Relaxed point defects in Pd3Ti (P63/mmc)

Each is one defect in a periodic cell, named by the atoms that it adds and removes. Nearby atoms may have rearranged, and its site needn't be the most stable one. Unless it was free, the lattice is the bulk crystal's, which may come from another functional.

One Pd vacancy (Pd35Ti12), relaxed in LDA:
47
Lattice="8.1505 4.7057 0 -8.1505 4.7057 0 27.1684 0 8.8086" pbc="T T T"
Pd 4.054 0.849 1.101
Pd 8.145 3.143 1.1
Ti 0.033 3.157 1.103
Ti 5.401 3.157 1.099
Pd -1.354 5.5 1.102
Pd 1.367 5.471 1.102
Pd 4.066 5.471 1.1
Pd 6.788 5.5 1.1
Pd 9.53 5.555 1.101
Ti 2.717 7.842 1.101
Pd 5.439 7.848 1.102
Ti 8.152 1.566 3.301
Pd 10.868 1.562 3.293
Pd 4.051 3.881 3.255
Pd 6.777 3.922 3.303
Pd 9.513 3.926 3.294
Pd 12.22 3.928 3.295
Pd 14.956 3.923 3.306
Ti 5.43 6.272 3.297
Pd 8.152 6.281 3.304
Ti 10.869 6.302 3.304
Pd 13.581 6.28 3.305
Pd 9.533 8.586 3.257
Pd 17.666 0.787 5.503
Pd 13.581 3.131 5.506
Ti 16.301 3.141 5.505
Pd 19.021 3.131 5.505
Ti 21.733 3.137 5.502
Pd 12.219 5.485 5.516
Pd 14.947 5.486 5.516
Pd 17.655 5.486 5.495
Pd 20.383 5.485 5.495
Pd 23.087 5.492 5.508
Pd 16.301 7.837 5.505
Ti 19.02 7.843 5.509
Pd 21.734 1.562 7.718
Ti 24.45 1.566 7.71
Pd 17.646 3.923 7.705
Pd 20.382 3.928 7.715
Pd 23.089 3.926 7.717
Pd 25.825 3.922 7.708
Pd 19.021 6.28 7.706
Ti 21.733 6.302 7.707
Pd 24.45 6.281 7.707
Ti 27.173 6.272 7.714
Pd 28.551 3.881 7.756
Pd 23.069 8.586 7.754
